Relaxed crystal structures

Ta3W2Ir (P-3m1), relaxed in r2SCAN:
{"group": "P-3m1", "cell": {"a": 4.535, "c": 5.557}, "sites": [["Ir", "1a", 0, 0, 0], ["Ta", "1b", 0, 0, 0.5], ["W", "2d", "1/3", "2/3", 0.3299], ["Ta", "2d", "1/3", "2/3", 0.8299]]}

Ta2WRu (P4/mmm), relaxed in r2SCAN:
{"group": "P4/mmm", "cell": {"a": 3.188, "c": 6.4}, "sites": [["Ru", "1a", 0, 0, 0], ["W", "1b", 0, 0, 0.5], ["Ta", "2h", 0.5, 0.5, 0.2511]]}

TaW2Tc (F-43m), relaxed in r2SCAN:
{"group": "F-43m", "cell": {"a": 6.338}, "sites": [["Ta", "4a", 0, 0, 0], ["Tc", "4c", 0.25, 0.25, 0.25], ["W", "4b", 0.5, 0.5, 0.5], ["W", "4d", 0.75, 0.75, 0.75]]}
